Relaxed structures from a DFT study of these cases:
- trichloro(cyclopentadienyl)hafnium adsorbed on a full inhibitor layer of acetylacetone (enol) (bound by Hacac → C5H7O2* + ½ H2; 2.7 per nm²) on bare Cu(111)
- the reaction [C5H7O2]* + HfCpCl3 → Cl* + [C5H7O2]Hf(C5H5)Cl2* (HfCpCl3 = trichloro(cyclopentadienyl)hafnium) at a full inhibitor layer of acetylacetone (enol) (bound by Hacac → C5H7O2* + ½ H2; 2.7 per nm²) on bare Cu(111)
- the reaction HfCpCl3 → HfCl3* + C5H5* (HfCpCl3 = trichloro(cyclopentadienyl)hafnium) at a full inhibitor layer of acetylacetone (enol) (bound by Hacac → C5H7O2* + ½ H2; 2.7 per nm²) on bare Cu(111)
- the reaction HfCpCl3 → Hf(C5H5)Cl2* + Cl* (HfCpCl3 = trichloro(cyclopentadienyl)hafnium) at a full inhibitor layer of acetylacetone (enol) (bound by Hacac → C5H7O2* + ½ H2; 2.7 per nm²) on bare Cu(111)
- trichloro(cyclopentadienyl)hafnium adsorbed on a full inhibitor layer of acetylacetone (enol) (bound by Hacac → C5H7O2* + ½ H2; 2.7 per nm²), less one molecule per cell, on bare Cu(111)
- the reaction HfCpCl3 → Hf(C5H5)Cl2* + Cl* (HfCpCl3 = trichloro(cyclopentadienyl)hafnium) at a full inhibitor layer of acetylacetone (enol) (bound by Hacac → C5H7O2* + ½ H2; 2.7 per nm²), less one molecule per cell, on bare Cu(111)

They can include metastable forms and reference structures, such as a clean host or a free molecule. Learned potentials proposed many of the starting structures, and made any amorphous part.

A slab (C20Cl3Cu108H26HfO6), relaxed in r2SCAN+rVV10 with the first 54 atoms held:
164
Lattice="13.0813 0 0 -6.5407 11.3288 0 0 0 25" pbc="T T F"
Cu 2.907 0 6
Cu 7.267 0 6
Cu 11.628 0 6
Cu 0.727 1.259 6
Cu 5.087 1.259 6
Cu 9.448 1.259 6
Cu -1.454 2.518 6
Cu 2.907 2.518 6
Cu 7.267 2.518 6
Cu 0.727 3.776 6
Cu 5.087 3.776 6
Cu 9.448 3.776 6
Cu -1.454 5.035 6
Cu 2.907 5.035 6
Cu 7.267 5.035 6
Cu -3.634 6.294 6
Cu 0.727 6.294 6
Cu 5.087 6.294 6
Cu -1.454 7.553 6
Cu 2.907 7.553 6
Cu 7.267 7.553 6
Cu -3.634 8.811 6
Cu 0.727 8.811 6
Cu 5.087 8.811 6
Cu -5.814 10.07 6
Cu -1.453 10.07 6
Cu 2.907 10.07 6
Cu 1.454 0 8.056
Cu 5.814 0 8.056
Cu 10.174 0 8.056
Cu -0.727 1.259 8.056
Cu 3.634 1.259 8.056
Cu 7.994 1.259 8.056
Cu 1.454 2.518 8.056
Cu 5.814 2.518 8.056
Cu 10.174 2.518 8.056
Cu -0.727 3.776 8.056
Cu 3.634 3.776 8.056
Cu 7.994 3.776 8.056
Cu -2.907 5.035 8.056
Cu 1.454 5.035 8.056
Cu 5.814 5.035 8.056
Cu -0.727 6.294 8.056
Cu 3.634 6.294 8.056
Cu 7.994 6.294 8.056
Cu -2.907 7.553 8.056
Cu 1.454 7.553 8.056
Cu 5.814 7.553 8.056
Cu -5.087 8.811 8.056
Cu -0.727 8.811 8.056
Cu 3.634 8.811 8.056
Cu -2.907 10.07 8.056
Cu 1.454 10.07 8.056
Cu 5.814 10.07 8.056
Cu 2.164 1.242 10.117
Cu 6.541 1.258 10.097
Cu 10.884 1.252 10.115
Cu -0.006 2.508 10.105
Cu 4.346 2.502 10.07
Cu 8.714 2.496 10.133
Cu 2.169 3.774 10.087
Cu 6.539 3.764 10.086
Cu 10.891 3.762 10.128
Cu -0.01 5.016 10.063
Cu 4.332 5.016 10.08
Cu 8.712 5.027 10.123
Cu -2.209 6.274 10.123
Cu 2.202 6.293 10.071
Cu 6.54 6.289 10.11
Cu -0.005 7.54 10.06
Cu 4.342 7.548 10.092
Cu -2.191 8.805 10.12
Cu 2.177 8.793 10.112
Cu 6.523 8.798 10.112
Cu -4.36 10.049 10.099
Cu -0.014 10.051 10.108
Cu 4.351 10.064 10.105
Cu -2.187 11.309 10.09
Cu 2.192 11.319 10.132
Cu 6.537 11.32 10.109
Cu 8.719 7.533 10.156
Cu 0.749 6.279 12.036
Cu 2.903 0.047 12.126
Cu 5.07 1.275 12.099
Cu 2.905 2.531 12.131
Cu 7.195 2.465 12.143
Cu -1.453 2.56 12.13
Cu 0.765 3.802 12.15
Cu 5.017 3.761 12.086
Cu 9.507 3.767 12.134
Cu 7.182 5.045 12.12
Cu 5.041 6.24 12.08
Cu -1.408 7.51 12.092
Cu -3.602 8.75 12.144
Cu 0.699 8.781 12.137
Cu 5.061 8.764 12.123
Cu -5.811 10.077 12.098
Cu 0.698 11.31 12.111
Cu 5.067 11.269 12.099
Cu 9.438 1.221 12.212
Cu 0.778 1.281 12.165
Cu -1.395 5.029 12.152
Cu 2.864 5.026 12.221
Cu 9.46 6.247 12.237
Cu 2.859 7.477 12.214
Cu 7.196 7.488 12.166
Cu 2.846 10.042 12.153
Cu -1.401 10.08 12.168
O 12.332 1.178 13.607
O 7.993 3.75 13.576
O 7.8 8.75 13.729
O -2.855 10.011 13.693
Cl 3.794 9.032 14.082
O 9.488 1.103 14.21
O -3.505 6.149 14.238
Hf 1.229 5.784 14.564
H 4.396 6.024 14.654
C 12.404 1.018 14.899
H 5.799 3.138 14.895
H 3.427 3.528 14.875
C 7.804 3.78 14.867
H 1.31 0.294 15
H 6.967 1.835 15.009
Cl -0.665 4.371 14.953
C 7.964 8.753 15.004
C -2.991 10.038 14.973
H 1.154 2.034 15.14
Cl 0.241 7.904 15.113
C 9.952 0.698 15.305
C 3.617 5.705 15.332
H 4.522 0.528 15.41
C 6.75 2.848 15.36
C 9.389 5.67 15.381
H -0.959 10.456 15.429
C 0.705 1.086 15.451
C 3.112 4.381 15.458
H 6.906 6.98 15.472
H 5.95 8.448 15.588
C -4.053 9.412 15.63
C 11.315 0.748 15.698
C 8.494 4.613 15.718
C -1.952 10.807 15.721
C 6.936 8.023 15.803
H 1.807 10.719 15.791
C 2.924 6.524 16.249
H -2.216 7.005 16.17
C 8.965 0.136 16.298
H 6.641 2.865 16.444
H 3.048 7.589 16.358
H 0.735 0.989 16.537
C 2.119 4.392 16.462
C -2.964 6.307 16.537
H 11.526 0.52 16.735
H 8.304 0.928 16.654
H -4.045 9.431 16.711
H 1.526 3.549 16.779
H 8.326 4.461 16.777
H -2.071 10.738 16.8
C 1.989 5.716 16.939
H 7.13 8.06 16.874
H -2.489 5.54 17.152
H -3.677 6.842 17.171
H 2.914 11.005 17.156
H 1.279 6.061 17.677

A slab (C20Cl3Cu108H26HfO6), relaxed in r2SCAN+rVV10 with the first 54 atoms held:
164
Lattice="13.0813 0 0 -6.5407 11.3288 0 0 0 25" pbc="T T F"
Cu 2.907 0 6
Cu 7.267 0 6
Cu 11.628 0 6
Cu 0.727 1.259 6
Cu 5.087 1.259 6
Cu 9.448 1.259 6
Cu -1.454 2.518 6
Cu 2.907 2.518 6
Cu 7.267 2.518 6
Cu 0.727 3.776 6
Cu 5.087 3.776 6
Cu 9.448 3.776 6
Cu -1.454 5.035 6
Cu 2.907 5.035 6
Cu 7.267 5.035 6
Cu -3.634 6.294 6
Cu 0.727 6.294 6
Cu 5.087 6.294 6
Cu -1.454 7.553 6
Cu 2.907 7.553 6
Cu 7.267 7.553 6
Cu -3.634 8.811 6
Cu 0.727 8.811 6
Cu 5.087 8.811 6
Cu -5.814 10.07 6
Cu -1.453 10.07 6
Cu 2.907 10.07 6
Cu 1.454 0 8.056
Cu 5.814 0 8.056
Cu 10.174 0 8.056
Cu -0.727 1.259 8.056
Cu 3.634 1.259 8.056
Cu 7.994 1.259 8.056
Cu 1.454 2.518 8.056
Cu 5.814 2.518 8.056
Cu 10.174 2.518 8.056
Cu -0.727 3.776 8.056
Cu 3.634 3.776 8.056
Cu 7.994 3.776 8.056
Cu -2.907 5.035 8.056
Cu 1.454 5.035 8.056
Cu 5.814 5.035 8.056
Cu -0.727 6.294 8.056
Cu 3.634 6.294 8.056
Cu 7.994 6.294 8.056
Cu -2.907 7.553 8.056
Cu 1.454 7.553 8.056
Cu 5.814 7.553 8.056
Cu -5.087 8.811 8.056
Cu -0.727 8.811 8.056
Cu 3.634 8.811 8.056
Cu -2.907 10.07 8.056
Cu 1.454 10.07 8.056
Cu 5.814 10.07 8.056
Cu 2.164 1.241 10.119
Cu 6.54 1.257 10.097
Cu 10.884 1.252 10.111
Cu -0.006 2.507 10.103
Cu 4.346 2.501 10.069
Cu 8.713 2.497 10.13
Cu 2.169 3.773 10.085
Cu 6.539 3.764 10.085
Cu 10.89 3.763 10.129
Cu -0.012 5.015 10.063
Cu 4.333 5.015 10.079
Cu 8.711 5.027 10.123
Cu -2.209 6.272 10.127
Cu 2.203 6.292 10.067
Cu 6.54 6.289 10.109
Cu -0.006 7.54 10.057
Cu 4.342 7.548 10.092
Cu -2.192 8.804 10.118
Cu 2.176 8.791 10.112
Cu 6.523 8.799 10.111
Cu -4.361 10.049 10.098
Cu -0.015 10.05 10.108
Cu 4.351 10.064 10.104
Cu -2.188 11.309 10.09
Cu 2.191 11.317 10.127
Cu 6.537 11.319 10.109
Cu 8.718 7.533 10.154
Cu 0.751 6.28 12.025
Cu 2.903 0.046 12.129
Cu 5.069 1.273 12.098
Cu 2.906 2.53 12.131
Cu 7.194 2.464 12.141
Cu -1.452 2.557 12.126
Cu 0.769 3.8 12.144
Cu 5.018 3.761 12.086
Cu 9.506 3.767 12.133
Cu 7.181 5.044 12.121
Cu 5.04 6.24 12.08
Cu -1.407 7.509 12.092
Cu -3.602 8.746 12.14
Cu 0.699 8.779 12.138
Cu 5.06 8.766 12.123
Cu 2.846 10.043 12.149
Cu -5.812 10.078 12.097
Cu 0.697 11.308 12.111
Cu 5.069 11.271 12.098
Cu 9.436 1.221 12.196
Cu 0.778 1.281 12.166
Cu -1.391 5.028 12.165
Cu 2.865 5.026 12.219
Cu 9.461 6.246 12.235
Cu 2.86 7.477 12.216
Cu 7.193 7.486 12.163
Cu -1.402 10.077 12.167
O 12.332 1.179 13.609
O 7.982 3.745 13.579
O 7.786 8.756 13.723
O -2.87 10.018 13.69
Cl 3.781 9.022 14.081
O 9.493 1.114 14.187
O -3.542 6.164 14.237
Hf 1.211 5.79 14.548
H 4.384 5.945 14.664
C 12.395 1.034 14.904
H 5.811 3.1 14.936
H 3.348 3.48 14.898
C 7.808 3.766 14.872
Cl -0.711 4.399 14.913
H 6.996 1.808 15.01
C 7.951 8.753 14.998
C -3.009 10.046 14.97
H 1.288 0.288 15.066
H 1.157 2.036 15.112
Cl 0.232 7.914 15.105
C 9.943 0.696 15.282
C 3.59 5.654 15.337
H 4.522 0.532 15.385
C 6.775 2.815 15.377
C 9.369 5.677 15.38
H 6.886 6.979 15.441
H -0.979 10.446 15.446
C 0.69 1.113 15.467
C 3.05 4.346 15.472
H 5.942 8.451 15.6
C -4.071 9.42 15.626
C 11.3 0.761 15.694
C 8.496 4.605 15.72
C -1.972 10.816 15.718
H 1.651 10.891 15.701
C 6.927 8.015 15.794
C 2.911 6.5 16.24
H -2.259 7.043 16.161
C 8.945 0.124 16.257
H 3.064 7.563 16.342
H 6.688 2.82 16.462
C 2.049 4.392 16.469
C -2.982 6.321 16.532
H 0.707 1.071 16.556
H 11.499 0.536 16.735
H -4.063 9.436 16.707
H 8.442 0.938 16.787
H 1.43 3.57 16.787
H 8.342 4.445 16.78
H -2.105 10.769 16.797
C 1.951 5.724 16.933
H 7.133 8.029 16.864
H 2.877 10.802 16.993
H -2.476 5.559 17.128
H -3.698 6.827 17.186
H 1.244 6.093 17.66
